Relaxed structures: P213 CoSi(111) on R-3m Pt3Te4(0001)

3 cells of CoSi(111) on 7 of Pt3Te4(0001), with [2-1-1] along [41-50]; the film is strained by −1.3% and −1.3% in the plane and +1.1% along its normal. The learned potential PET-MAD placed the film on the substrate, for up to three pairs of terminations. DFT then relaxed up to 6 Å on each side of the interface, with the rest of the substrate held and the rest of the film rigid, and the same atoms of each slab alone.

The interface (60 Co, 21 Pt, 60 Si and 28 Te atoms), relaxed in r2SCAN+rVV10:
169
Lattice="-1.9985 10.3844 0 -7.9939 -6.923 0 0 0 38.4" pbc="T T F"
Te -8.005 -4.62 7.466
Te -6.007 -1.158 7.466
Te -2.01 -1.158 7.466
Te -8.005 2.303 7.466
Te -4.008 2.303 7.466
Te -6.007 5.765 7.466
Te -2.01 5.765 7.466
Pt -8.005 -2.314 8.87
Pt -4.008 -2.314 8.87
Pt -6.007 1.148 8.87
Pt -2.01 1.148 8.87
Pt -8.005 4.609 8.87
Pt -4.008 4.609 8.87
Pt -2.01 8.071 8.87
Te -6.007 -3.465 10.256
Te -8.005 -0.003 10.256
Te -4.008 -0.003 10.256
Te -0.011 -0.003 10.256
Te -6.007 3.458 10.256
Te -2.01 3.458 10.256
Te -4.008 6.92 10.256
Te -4.049 2.278 12.905
Te -1.937 5.746 12.916
Te -5.994 5.84 12.905
Te -8.072 -4.561 12.961
Te -1.997 -1.236 12.977
Te -7.906 2.351 12.97
Te -5.991 -1.152 13.063
Pt -3.993 4.622 14.037
Pt -2.075 1.106 14.107
Pt -8.003 4.718 14.091
Pt -1.903 8.046 14.103
Pt -7.99 -2.286 14.27
Pt -4.008 -2.31 14.273
Pt -5.974 1.142 14.27
Pt -7.98 -6.91 15.407
Pt -2.054 3.414 15.524
Pt -6.008 3.557 15.511
Pt -3.9 6.916 15.522
Pt -6.03 -3.496 15.789
Pt -3.931 -0.015 15.797
Pt -7.984 0.06 15.797
Te -8.172 -4.755 16.845
Te -1.756 -1.219 16.848
Te -4.099 2.426 16.801
Te -8.021 2.545 16.839
Te -2.025 5.636 16.808
Te -5.832 5.819 16.805
Te -5.978 -1.158 17.051
Co -6.561 -2.526 19.125
Co -4.503 -0.96 19.124
Co -6.891 0.042 19.117
Co -0.821 1.266 19.141
Co -4.51 3.181 19.107
Co -8.466 3.551 19.145
Co -2.475 4.884 19.105
Co -4.97 5.795 19.102
Co -2.669 9.027 19.15
Si -6.829 -4.681 19.738
Si -4.573 -3.231 19.746
Si -8.49 -1.335 19.74
Si -2.504 -0.12 19.741
Si -4.887 1.114 19.743
Si -8.616 1.351 19.74
Si -2.519 2.57 19.715
Si -6.49 4.373 19.716
Si -2.944 6.907 19.722
Co -8.623 -3.448 20.52
Co -2.675 -2.29 20.524
Co -6.649 2.283 20.522
Si -5.985 -1.147 20.804
Si -9.981 3.465 20.8
Si -3.984 4.621 20.774
Co -6.2 -3.386 21.576
Co -3.935 -0.221 21.575
Co -7.813 0.16 21.573
Co -1.791 1.338 21.571
Co -4.214 2.39 21.579
Co -7.923 4.363 21.573
Co -1.934 5.535 21.579
Co -5.799 5.933 21.578
Co -2.237 8.158 21.572
Si -7.807 -4.76 22.342
Si -4.192 -2.367 22.345
Si -7.931 -2.093 22.344
Si -1.943 -0.925 22.345
Si -5.822 1.009 22.345
Si -8.195 2.237 22.343
Si -2.198 3.407 22.337
Si -5.926 3.678 22.336
Si -3.827 6.771 22.338
Co -5.983 -1.15 23.086
Co -9.977 3.465 23.084
Co -3.983 4.62 23.085
Si -9.316 0.004 23.309
Si -3.316 1.163 23.308
Si -7.311 5.77 23.308
Co -7.121 -3.319 24.122
Co -3.534 -1.052 24.121
Co -7.29 0.922 24.12
Co -1.292 2.075 24.116
Co -5.122 2.452 24.121
Co -7.532 3.561 24.117
Co -1.538 4.716 24.119
Co -5.289 6.689 24.12
Co -3.125 8.221 24.118
Si -7.275 -5.549 24.906
Si -5.147 -2.446 24.906
Si -7.522 -1.225 24.905
Si -1.527 -0.071 24.905
Si -5.277 0.221 24.906
Si -9.143 2.17 24.906
Si -3.148 3.323 24.906
Si -5.524 4.544 24.905
Si -3.278 5.99 24.906
Co -9.313 0.004 25.621
Co -3.317 1.158 25.621
Co -7.314 5.773 25.621
Si -8.647 -3.458 25.856
Si -6.648 2.311 25.856
Si -4.65 8.08 25.856
Co -6.614 -2.539 26.663
Co -4.462 -1.004 26.663
Co -6.87 0.092 26.663
Co -0.874 1.246 26.663
Co -4.615 3.23 26.663
Co -8.458 3.612 26.663
Co -2.463 4.765 26.663
Co -4.871 5.861 26.663
Co -2.617 8.999 26.663
Si -6.858 -4.688 27.448
Si -4.612 -3.236 27.449
Si -8.476 -1.292 27.447
Si -2.481 -0.138 27.447
Si -4.86 1.081 27.448
Si -8.608 1.379 27.449
Si -2.613 2.533 27.449
Si -6.478 4.477 27.447
Si -2.861 6.85 27.448
Co -8.646 -3.456 28.133
Co -6.647 2.313 28.133
Co -4.649 8.082 28.133
Si -5.983 -1.15 28.388
Si -9.98 3.465 28.388
Si -3.984 4.619 28.388
Co -6.224 -3.42 29.216
Co -3.896 -0.222 29.214
Co -7.829 0.196 29.216
Co -1.834 1.35 29.216
Co -4.226 2.349 29.216
Co -7.893 4.393 29.214
Co -1.897 5.547 29.214
Co -5.831 5.966 29.216
Co -2.227 8.118 29.216
Si -7.838 -4.768 30.06
Si -4.194 -2.349 30.057
Si -7.915 -2.094 30.056
Si -1.919 -0.94 30.056
Si -5.84 1.001 30.06
Si -8.191 2.266 30.057
Si -2.196 3.42 30.057
Si -5.917 3.675 30.056
Si -3.841 6.77 30.06
Co -5.98 -1.148 30.525
Co -9.977 3.467 30.525
Co -3.982 4.621 30.525
Si -9.322 0 30.992
Si -3.326 1.154 30.992
Si -7.323 5.769 30.992

The strained slab of P213 CoSi(111) alone (60 Co and 60 Si atoms), relaxed in r2SCAN+rVV10:
120
Lattice="-1.9985 10.3844 0 -7.9939 -6.923 0 0 0 25.6" pbc="T T F"
Co -6.553 -2.465 6.89
Co -4.54 -0.986 6.891
Co -6.826 0.017 6.889
Co -0.831 1.171 6.889
Co -4.554 3.304 6.89
Co -8.537 3.629 6.891
Co -2.542 4.783 6.891
Co -4.828 5.787 6.889
Co -2.556 9.073 6.89
Si -6.859 -4.621 7.322
Si -4.544 -3.254 7.322
Si -8.514 -1.326 7.322
Si -2.519 -0.173 7.322
Si -4.861 1.148 7.322
Si -8.541 1.361 7.322
Si -2.546 2.515 7.322
Si -6.516 4.443 7.322
Si -2.862 6.917 7.322
Co -8.638 -3.452 8.185
Co -6.639 2.317 8.185
Co -4.641 8.087 8.185
Si -5.974 -1.145 8.538
Si -9.971 3.47 8.538
Si -3.976 4.624 8.538
Co -6.214 -3.401 9.257
Co -3.899 -0.225 9.258
Co -7.808 0.192 9.257
Co -1.812 1.345 9.257
Co -4.215 2.368 9.257
Co -7.896 4.39 9.258
Co -1.901 5.544 9.258
Co -5.809 5.961 9.257
Co -2.217 8.137 9.257
Si -7.814 -4.758 10.017
Si -4.184 -2.36 10.018
Si -7.92 -2.086 10.017
Si -1.925 -0.932 10.017
Si -5.816 1.011 10.017
Si -8.181 2.256 10.018
Si -2.186 3.409 10.018
Si -5.921 3.683 10.017
Si -3.817 6.78 10.017
Co -5.974 -1.145 10.785
Co -9.971 3.471 10.785
Co -3.975 4.624 10.785
Si -9.305 0.01 10.991
Si -3.309 1.164 10.991
Si -7.306 5.779 10.991
Co -7.115 -3.312 11.805
Co -3.527 -1.049 11.805
Co -7.279 0.927 11.805
Co -1.284 2.081 11.805
Co -5.116 2.457 11.805
Co -7.524 3.567 11.805
Co -1.529 4.721 11.805
Co -5.281 6.696 11.805
Co -3.118 8.227 11.805
Si -7.268 -5.543 12.593
Si -5.139 -2.44 12.593
Si -7.514 -1.22 12.592
Si -1.519 -0.066 12.592
Si -5.269 0.226 12.593
Si -9.136 2.175 12.593
Si -3.14 3.329 12.593
Si -5.516 4.549 12.592
Si -3.271 5.995 12.593
Co -9.305 0.009 13.308
Co -3.309 1.163 13.308
Co -7.306 5.778 13.308
Si -8.639 -3.453 13.543
Si -6.64 2.316 13.543
Si -4.642 8.085 13.543
Co -6.606 -2.534 14.35
Co -4.454 -0.998 14.35
Co -6.862 0.097 14.351
Co -0.866 1.251 14.351
Co -4.607 3.235 14.35
Co -8.451 3.617 14.35
Co -2.455 4.771 14.35
Co -4.863 5.866 14.351
Co -2.609 9.004 14.35
Si -6.85 -4.683 15.135
Si -4.604 -3.231 15.136
Si -8.468 -1.287 15.134
Si -2.473 -0.133 15.134
Si -4.852 1.086 15.135
Si -8.601 1.384 15.136
Si -2.605 2.538 15.136
Si -6.47 4.482 15.134
Si -2.853 6.856 15.135
Co -8.638 -3.451 15.82
Co -6.639 2.318 15.82
Co -4.641 8.087 15.82
Si -5.975 -1.145 16.076
Si -9.972 3.471 16.076
Si -3.976 4.624 16.076
Co -6.216 -3.415 16.904
Co -3.888 -0.217 16.902
Co -7.821 0.202 16.904
Co -1.826 1.355 16.904
Co -4.218 2.354 16.904
Co -7.885 4.398 16.902
Co -1.889 5.552 16.902
Co -5.823 5.971 16.904
Co -2.219 8.123 16.904
Si -7.83 -4.763 17.748
Si -4.186 -2.344 17.744
Si -7.907 -2.089 17.743
Si -1.912 -0.935 17.743
Si -5.832 1.006 17.748
Si -8.183 2.272 17.744
Si -2.188 3.425 17.744
Si -5.909 3.68 17.743
Si -3.833 6.775 17.748
Co -5.972 -1.143 18.213
Co -9.969 3.472 18.213
Co -3.974 4.626 18.213
Si -9.314 0.006 18.679
Si -3.318 1.159 18.679
Si -7.315 5.775 18.679

The interface (60 Co, 21 Pt, 60 Si and 28 Te atoms), relaxed in r2SCAN+rVV10:
169
Lattice="-1.9985 10.3844 0 -7.9939 -6.923 0 0 0 38.4" pbc="T T F"
Te -7.992 -4.618 7.499
Te -5.994 -1.156 7.499
Te -1.997 -1.156 7.499
Te -7.992 2.305 7.499
Te -3.995 2.305 7.499
Te -5.994 5.767 7.499
Te -1.997 5.767 7.499
Pt -7.992 -2.31 8.703
Pt -3.995 -2.31 8.703
Pt -5.993 1.151 8.703
Pt -1.996 1.151 8.703
Pt -7.992 4.613 8.703
Pt -3.995 4.613 8.703
Pt -1.996 8.074 8.703
Pt -5.992 -3.463 10.176
Pt -7.99 -0.001 10.176
Pt -3.993 -0.001 10.176
Pt -9.989 3.46 10.176
Pt -5.992 3.46 10.176
Pt -1.995 3.46 10.176
Pt -3.993 6.922 10.176
Te -7.989 -4.615 11.405
Te -5.991 -1.153 11.405
Te -1.994 -1.153 11.405
Te -7.989 2.308 11.405
Te -3.992 2.308 11.405
Te -5.991 5.77 11.405
Te -1.994 5.77 11.405
Te -2.006 8.084 13.892
Te -8.073 -2.337 13.977
Te -4.003 -2.225 13.971
Te -7.943 4.583 13.972
Te -5.977 1.178 14.143
Te -2.034 1.179 14.138
Te -4.005 4.587 14.14
Pt -6.001 -3.451 15.238
Pt -8.053 -0.023 15.341
Pt -9.949 3.447 15.344
Pt -4.013 6.988 15.337
Pt -4.023 -0.003 15.573
Pt -6.004 3.485 15.579
Pt -1.989 3.459 15.577
Te -7.763 -4.671 16.799
Te -6.178 -1.312 16.797
Te -1.866 -1.137 16.764
Te -8.065 2.19 16.766
Te -2.089 5.893 16.763
Te -6.063 6.003 16.787
Te -3.999 2.31 17.076
Co -6.675 -4.823 19.098
Co -4.487 -3.365 19.095
Co -6.842 -2.199 19.097
Co -8.495 1.426 19.073
Co -2.521 6.642 19.076
Co -2.99 9.244 19.073
Co -4.591 0.952 19.151
Co -2.532 2.476 19.152
Co -4.882 3.495 19.15
Si -8.519 -3.592 19.71
Si -4.855 -1.214 19.71
Si -8.524 -0.89 19.671
Si -2.597 0.215 19.719
Si -6.518 2.136 19.717
Si -8.962 3.451 19.677
Si -2.892 4.573 19.717
Si -6.624 4.807 19.708
Si -4.509 7.821 19.67
Co -6.642 0.014 20.494
Co -0.694 1.167 20.495
Co -4.668 5.741 20.494
Si -2.004 8.078 20.744
Si -6.001 -3.46 20.755
Si -4.002 2.308 20.82
Co -3.941 -2.557 21.53
Co -7.81 -2.129 21.532
Co -1.822 -0.994 21.543
Co -7.951 2.072 21.545
Co -8.247 4.691 21.531
Co -2.231 5.847 21.544
Co -4.225 0.07 21.57
Co -1.95 3.232 21.569
Co -5.828 3.623 21.568
Si -7.95 -4.392 22.314
Si -5.832 -1.305 22.311
Si -8.212 -0.058 22.308
Si -2.209 1.086 22.325
Si -5.955 1.367 22.325
Si -9.838 3.306 22.309
Si -3.838 4.471 22.324
Si -6.214 5.701 22.311
Si -3.947 7.137 22.308
Co -5.998 -3.461 23.049
Co -4.001 2.308 23.077
Co -2.004 8.078 23.054
Si -3.331 -1.16 23.282
Si -7.34 3.463 23.282
Si -1.333 4.623 23.281
Co -7.139 -5.628 24.09
Co -7.307 -1.39 24.088
Co -1.309 -0.238 24.092
Co -5.142 0.138 24.1
Co -7.553 1.251 24.092
Co -1.552 2.406 24.099
Co -5.309 4.381 24.098
Co -3.142 5.912 24.093
Co -5.551 7.021 24.089
Si -7.54 -3.536 24.879
Si -5.295 -2.09 24.88
Si -9.161 -0.141 24.88
Si -3.166 1.012 24.88
Si -5.542 2.233 24.879
Si -9.292 2.525 24.88
Si -3.296 3.679 24.88
Si -7.163 5.628 24.88
Si -3.543 8.002 24.879
Co -3.335 -1.153 25.595
Co -7.332 3.462 25.595
Co -1.337 4.616 25.595
Si -6.666 0 25.83
Si -0.671 1.154 25.83
Si -4.668 5.769 25.83
Co -6.632 -4.85 26.637
Co -4.479 -3.315 26.637
Co -6.887 -2.219 26.637
Co -4.633 0.919 26.637
Co -8.476 1.301 26.637
Co -2.481 2.455 26.637
Co -4.889 3.55 26.637
Co -2.635 6.688 26.637
Co -2.89 9.319 26.637
Si -8.494 -3.603 27.421
Si -4.878 -1.23 27.422
Si -8.626 -0.932 27.423
Si -2.631 0.222 27.423
Si -6.496 2.166 27.421
Si -8.874 3.386 27.422
Si -2.879 4.539 27.422
Si -6.628 4.837 27.423
Si -4.497 7.935 27.421
Co -6.665 0.002 28.107
Co -0.67 1.156 28.107
Co -4.667 5.771 28.107
Si -6.001 -3.461 28.363
Si -4.002 2.308 28.363
Si -2.004 8.077 28.363
Co -3.914 -2.533 29.189
Co -7.847 -2.115 29.191
Co -1.852 -0.961 29.191
Co -4.244 0.038 29.191
Co -7.911 2.082 29.189
Co -1.915 3.236 29.189
Co -5.849 3.655 29.191
Co -8.241 4.653 29.191
Co -2.245 5.807 29.191
Si -7.933 -4.405 30.03
Si -5.857 -1.31 30.035
Si -8.209 -0.045 30.031
Si -2.213 1.109 30.031
Si -5.934 1.364 30.03
Si -9.854 3.305 30.035
Si -3.859 4.459 30.035
Si -6.21 5.724 30.031
Si -3.936 7.133 30.03
Co -5.998 -3.459 30.5
Co -4 2.31 30.5
Co -2.001 8.079 30.5
Si -3.344 -1.157 30.966
Si -7.341 3.459 30.966
Si -1.345 4.612 30.966

The interface (60 Co, 21 Pt, 60 Si and 28 Te atoms), relaxed in r2SCAN+rVV10:
169
Lattice="-1.9985 10.3844 0 -7.9939 -6.923 0 0 0 38.4" pbc="T T F"
Te -8.005 -4.62 7.607
Te -6.007 -1.158 7.607
Te -2.01 -1.158 7.607
Te -8.005 2.303 7.607
Te -4.008 2.303 7.607
Te -6.007 5.765 7.607
Te -2.01 5.765 7.607
Pt -8.005 -2.314 9.011
Pt -4.008 -2.314 9.011
Pt -6.007 1.148 9.011
Pt -2.01 1.148 9.011
Pt -8.005 4.609 9.011
Pt -4.008 4.609 9.011
Pt -2.01 8.071 9.011
Te -6.007 -3.465 10.398
Te -8.005 -0.003 10.398
Te -4.008 -0.003 10.398
Te -0.011 -0.003 10.398
Te -6.007 3.458 10.398
Te -2.01 3.458 10.398
Te -4.008 6.92 10.398
Te -1.859 -1.192 13.072
Te -6.041 -0.999 13.076
Te -6.114 5.674 13.056
Te -7.876 -4.518 13.179
Te -3.993 2.166 13.194
Te -2.15 5.847 13.193
Te -7.992 2.313 13.355
Pt -4.006 -2.303 14.067
Pt -8.062 -2.121 14.28
Pt -1.829 1.121 14.271
Pt -4.142 4.492 14.283
Pt -8.031 4.605 14.541
Pt -6.007 1.191 14.561
Pt -1.977 8.083 14.557
Pt -6.076 -3.292 15.57
Pt -3.823 -0.016 15.577
Pt -2.011 3.469 15.56
Pt -4.111 6.794 15.576
Pt -0.071 0.133 16.237
Pt -8.084 -0.124 16.26
Pt -5.853 3.45 16.263
Te -2.137 -1.447 16.918
Te -5.668 -1.115 16.909
Te -6.195 6.037 16.903
Te -8.032 -4.174 17.037
Te -2.368 5.537 17.04
Te -3.601 2.118 17.057
Te -8.007 2.314 17.382
Si -7.63 -1.099 18.567
Si -1.112 0.253 18.554
Si -5.219 4.33 18.561
Co -8.469 -3.075 19.305
Co -2.415 1.946 19.316
Co -3.093 4.59 19.307
Co -2.492 -1.828 19.357
Co -5.165 -1.246 19.353
Co -8.357 0.859 19.446
Co -6.551 2.716 19.44
Co -6.327 6.541 19.35
Co -9.058 3.351 19.453
Si -6.349 -3.084 20.026
Si -3.489 0.119 20.029
Si -4.144 6.428 20.029
Si -8.088 -5.114 20.148
Si -6.103 0.632 20.058
Si -4.376 2.649 20.142
Si -7.475 4.783 20.053
Si -1.508 5.93 20.146
Si -2.393 8.44 20.056
Co -7.332 -1.14 20.878
Co -1.315 0.003 20.874
Co -5.327 4.607 20.876
Si -3.996 -2.306 21.034
Si -1.994 3.465 21.024
Si -7.985 2.308 21.169
Co -5.188 -4.188 21.872
Co -7.748 -3.556 21.873
Co -5.023 -0.33 21.874
Co -9.191 0.43 21.918
Co -3.196 1.572 21.87
Co -5.761 2.206 21.922
Co -9.015 4.288 21.922
Co -3.029 5.451 21.872
Co -3.764 7.984 21.874
Si -6.149 -2.166 22.659
Si -8.781 -1.662 22.671
Si -2.792 -0.508 22.659
Si -7.026 0.359 22.68
Si -1.04 1.52 22.67
Si -4.153 3.609 22.668
Si -6.78 4.118 22.679
Si -5.033 6.14 22.659
Si -2.164 9.373 22.678
Co -3.991 -2.306 23.366
Co -7.988 2.309 23.42
Co -1.993 3.463 23.356
Si -6.651 -4.603 23.62
Si -4.651 1.146 23.62
Si -2.67 6.923 23.62
Co -7.85 -6.494 24.446
Co -7.687 -2.642 24.446
Co -5.851 -0.725 24.446
Co -8.428 -0.091 24.447
Co -2.432 1.063 24.447
Co -5.689 3.127 24.446
Co -3.853 5.044 24.446
Co -6.429 5.678 24.447
Co -3.69 8.897 24.446
Si -5.449 -2.808 25.226
Si -3.697 -0.792 25.224
Si -6.825 1.297 25.225
Si -9.445 1.807 25.226
Si -0.83 2.451 25.225
Si -3.45 2.961 25.226
Si -7.694 3.823 25.224
Si -1.698 4.977 25.224
Si -4.827 7.066 25.225
Co -6.657 -4.614 25.917
Co -4.658 1.155 25.917
Co -2.66 6.924 25.917
Si -7.321 -1.152 26.176
Si -1.326 0.002 26.176
Si -5.322 4.617 26.176
Co -8.522 -3.033 26.972
Co -2.527 -1.879 26.972
Co -5.093 -1.252 26.973
Co -8.35 0.826 26.972
Co -2.355 1.98 26.972
Co -6.524 2.737 26.972
Co -9.09 3.364 26.973
Co -3.095 4.518 26.973
Co -6.351 6.595 26.972
Si -8.111 -5.113 27.78
Si -6.362 -3.105 27.779
Si -3.5 0.147 27.78
Si -6.112 0.657 27.78
Si -4.363 2.664 27.779
Si -7.496 4.762 27.78
Si -1.501 5.916 27.78
Si -4.114 6.426 27.78
Si -2.365 8.433 27.779
Co -7.323 -1.154 28.441
Co -1.327 0 28.441
Co -5.324 4.615 28.441
Si -3.991 -2.305 28.704
Si -7.988 2.31 28.704
Si -1.993 3.464 28.704
Co -7.053 -6.083 29.505
Co -5.186 -4.219 29.503
Co -7.731 -3.536 29.504
Co -5.054 -0.314 29.505
Co -9.183 0.396 29.503
Co -3.187 1.55 29.503
Co -5.733 2.233 29.504
Co -3.056 5.455 29.505
Co -3.734 8.002 29.504
Si -6.132 -2.202 30.345
Si -8.829 -1.658 30.339
Si -2.833 -0.504 30.339
Si -7.01 0.406 30.341
Si -1.015 1.56 30.341
Si -4.134 3.568 30.345
Si -6.83 4.111 30.339
Si -5.012 6.175 30.341
Si -2.135 9.337 30.345
Co -3.991 -2.306 30.841
Co -7.988 2.309 30.841
Co -1.993 3.463 30.841

The strained slab of P213 CoSi(111) alone (60 Co and 60 Si atoms), relaxed in r2SCAN+rVV10:
120
Lattice="-1.9985 10.3844 0 -7.9939 -6.923 0 0 0 25.6" pbc="T T F"
Si -7.322 -1.149 6.624
Si -1.326 0.005 6.624
Si -5.323 4.62 6.624
Co -8.569 -3.012 7.513
Co -2.574 -1.858 7.513
Co -5.086 -1.306 7.51
Co -8.307 0.86 7.508
Co -2.312 2.014 7.508
Co -6.571 2.757 7.513
Co -9.083 3.309 7.51
Co -3.088 4.463 7.51
Co -6.309 6.629 7.508
Si -8.085 -5.144 8.016
Si -6.399 -3.11 8.017
Si -3.481 0.181 8.015
Si -6.086 0.625 8.016
Si -4.401 2.659 8.017
Si -7.478 4.796 8.015
Si -1.483 5.95 8.015
Si -4.088 6.394 8.016
Si -2.402 8.428 8.017
Co -7.319 -1.152 8.943
Co -1.324 0.002 8.943
Co -5.321 4.617 8.943
Si -3.989 -2.307 9.197
Si -7.986 2.308 9.197
Si -1.991 3.462 9.197
Co -7.039 -6.082 9.93
Co -5.19 -4.214 9.929
Co -7.732 -3.546 9.934
Co -5.04 -0.313 9.93
Co -9.187 0.401 9.929
Co -3.191 1.555 9.929
Co -5.734 2.223 9.934
Co -3.042 5.456 9.93
Co -3.735 7.992 9.934
Si -6.147 -2.167 10.724
Si -8.785 -1.659 10.725
Si -2.789 -0.506 10.725
Si -7.027 0.369 10.724
Si -1.031 1.523 10.724
Si -4.149 3.602 10.724
Si -6.786 4.11 10.725
Si -5.028 6.138 10.724
Si -2.15 9.371 10.724
Co -3.988 -2.306 11.452
Co -7.985 2.309 11.452
Co -1.989 3.463 11.452
Si -6.652 -4.616 11.668
Si -4.654 1.153 11.668
Si -2.655 6.922 11.668
Co -7.847 -6.496 12.504
Co -7.684 -2.643 12.504
Co -5.848 -0.726 12.504
Co -8.425 -0.092 12.504
Co -2.43 1.062 12.504
Co -5.686 3.126 12.504
Co -3.85 5.043 12.504
Co -6.427 5.677 12.504
Co -3.688 8.896 12.504
Si -5.446 -2.809 13.283
Si -3.694 -0.793 13.282
Si -6.822 1.296 13.283
Si -9.443 1.806 13.283
Si -0.827 2.45 13.283
Si -3.447 2.96 13.283
Si -7.691 3.822 13.282
Si -1.695 4.976 13.282
Si -4.824 7.065 13.283
Co -6.654 -4.615 13.975
Co -4.655 1.154 13.975
Co -2.657 6.923 13.975
Si -7.318 -1.153 14.234
Si -1.323 0.001 14.234
Si -5.32 4.616 14.234
Co -8.519 -3.034 15.029
Co -2.524 -1.88 15.029
Co -5.09 -1.253 15.03
Co -8.347 0.825 15.03
Co -2.352 1.979 15.03
Co -6.521 2.735 15.029
Co -9.087 3.363 15.03
Co -3.092 4.516 15.03
Co -6.349 6.594 15.03
Si -8.108 -5.114 15.837
Si -6.359 -3.106 15.836
Si -3.497 0.146 15.837
Si -6.11 0.655 15.837
Si -4.36 2.663 15.836
Si -7.494 4.761 15.837
Si -1.498 5.915 15.837
Si -4.111 6.425 15.837
Si -2.362 8.432 15.836
Co -7.32 -1.155 16.499
Co -1.324 -0.001 16.499
Co -5.321 4.614 16.499
Si -3.989 -2.306 16.761
Si -7.986 2.309 16.761
Si -1.99 3.463 16.761
Co -7.05 -6.084 17.562
Co -5.183 -4.22 17.561
Co -7.729 -3.537 17.561
Co -5.052 -0.315 17.562
Co -9.18 0.395 17.561
Co -3.185 1.549 17.561
Co -5.73 2.232 17.561
Co -3.053 5.454 17.562
Co -3.731 8.001 17.561
Si -6.129 -2.203 18.402
Si -8.826 -1.659 18.396
Si -2.83 -0.505 18.396
Si -7.007 0.405 18.398
Si -1.012 1.558 18.398
Si -4.131 3.566 18.402
Si -6.827 4.11 18.396
Si -5.009 6.174 18.398
Si -2.132 9.336 18.402
Co -3.989 -2.307 18.899
Co -7.986 2.308 18.899
Co -1.99 3.462 18.899
